Relaxed structures: Cs2SiH6

In Cs2SiH6, every Cs atom was replaced by K or Rb. Each began in the structure of Cs2SiH6, and the atoms and the lattice relaxed within its symmetry.

Cs2SiH6 (Fm-3m), relaxed in PBEsol (GPAW):
{"group": "Fm-3m", "cell": {"a": 8.34}, "sites": [["Cs", "8c", 0.25, 0.25, 0.25], ["H", "24e", 0, 0, 0.1943], ["Si", "4a", 0, 0, 0]]}

Cs2SiH6 (Fm-3m), relaxed in BLYP (Quantum ESPRESSO):
{"group": "Fm-3m", "cell": {"a": 8.805}, "sites": [["Cs", "8c", 0.25, 0.25, 0.25], ["H", "24e", 0, 0, 0.1838], ["Si", "4a", 0, 0, 0]]}

Cs2SiH6 (Fm-3m), relaxed in r2SCAN+D3(BJ) (GPAW):
{"group": "Fm-3m", "cell": {"a": 8.435}, "sites": [["Cs", "8c", 0.25, 0.25, 0.25], ["H", "24e", 0, 0, 0.1904], ["Si", "4a", 0, 0, 0]]}

K2SiH6 (Fm-3m), relaxed in HSE06 (VASP):
{"group": "Fm-3m", "cell": {"a": 7.81}, "sites": [["H", "24e", 0, 0, 0.2053], ["K", "8c", 0.25, 0.25, 0.25], ["Si", "4a", 0, 0, 0]]}

K2SiH6 (Fm-3m), relaxed in PBEsol (GPAW):
{"group": "Fm-3m", "cell": {"a": 7.628}, "sites": [["H", "24e", 0, 0, 0.2122], ["K", "8c", 0.25, 0.25, 0.25], ["Si", "4a", 0, 0, 0]]}

K2SiH6 (Fm-3m), relaxed in BLYP (Quantum ESPRESSO):
{"group": "Fm-3m", "cell": {"a": 7.976}, "sites": [["H", "24e", 0, 0, 0.2022], ["K", "8c", 0.25, 0.25, 0.25], ["Si", "4a", 0, 0, 0]]}

K2SiH6 (Fm-3m), relaxed in r2SCAN+D3(BJ) (GPAW):
{"group": "Fm-3m", "cell": {"a": 7.622}, "sites": [["H", "24e", 0, 0, 0.2102], ["K", "8c", 0.25, 0.25, 0.25], ["Si", "4a", 0, 0, 0]]}

Rb2SiH6 (Fm-3m), relaxed in PBEsol (GPAW):
{"group": "Fm-3m", "cell": {"a": 7.978}, "sites": [["H", "24e", 0, 0, 0.2031], ["Rb", "8c", 0.25, 0.25, 0.25], ["Si", "4a", 0, 0, 0]]}

Rb2SiH6 (Fm-3m), relaxed in BLYP (Quantum ESPRESSO):
{"group": "Fm-3m", "cell": {"a": 8.364}, "sites": [["H", "24e", 0, 0, 0.1932], ["Rb", "8c", 0.25, 0.25, 0.25], ["Si", "4a", 0, 0, 0]]}

Rb2SiH6 (Fm-3m), relaxed in r2SCAN+D3(BJ) (GPAW):
{"group": "Fm-3m", "cell": {"a": 8.006}, "sites": [["H", "24e", 0, 0, 0.2005], ["Rb", "8c", 0.25, 0.25, 0.25], ["Si", "4a", 0, 0, 0]]}

Rb2SiH6 (Fm-3m), held on the lattice of Cs2SiH6, relaxed in HSE06 (VASP):
{"group": "Fm-3m", "cell": {"a": 8.537}, "sites": [["H", "24e", 0, 0, 0.1891], ["Rb", "8c", 0.25, 0.25, 0.25], ["Si", "4a", 0, 0, 0]]}

Rb2SiH6 (Fm-3m), held on the lattice of Cs2SiH6, relaxed in PBEsol (GPAW):
{"group": "Fm-3m", "cell": {"a": 8.34}, "sites": [["H", "24e", 0, 0, 0.1954], ["Rb", "8c", 0.25, 0.25, 0.25], ["Si", "4a", 0, 0, 0]]}

Rb2SiH6 (Fm-3m), held on the lattice of Cs2SiH6, relaxed in BLYP (Quantum ESPRESSO):
{"group": "Fm-3m", "cell": {"a": 8.806}, "sites": [["H", "24e", 0, 0, 0.1848], ["Rb", "8c", 0.25, 0.25, 0.25], ["Si", "4a", 0, 0, 0]]}

Rb2SiH6 (Fm-3m), held on the lattice of Cs2SiH6, relaxed in r2SCAN+D3(BJ) (GPAW):
{"group": "Fm-3m", "cell": {"a": 8.435}, "sites": [["H", "24e", 0, 0, 0.1917], ["Rb", "8c", 0.25, 0.25, 0.25], ["Si", "4a", 0, 0, 0]]}
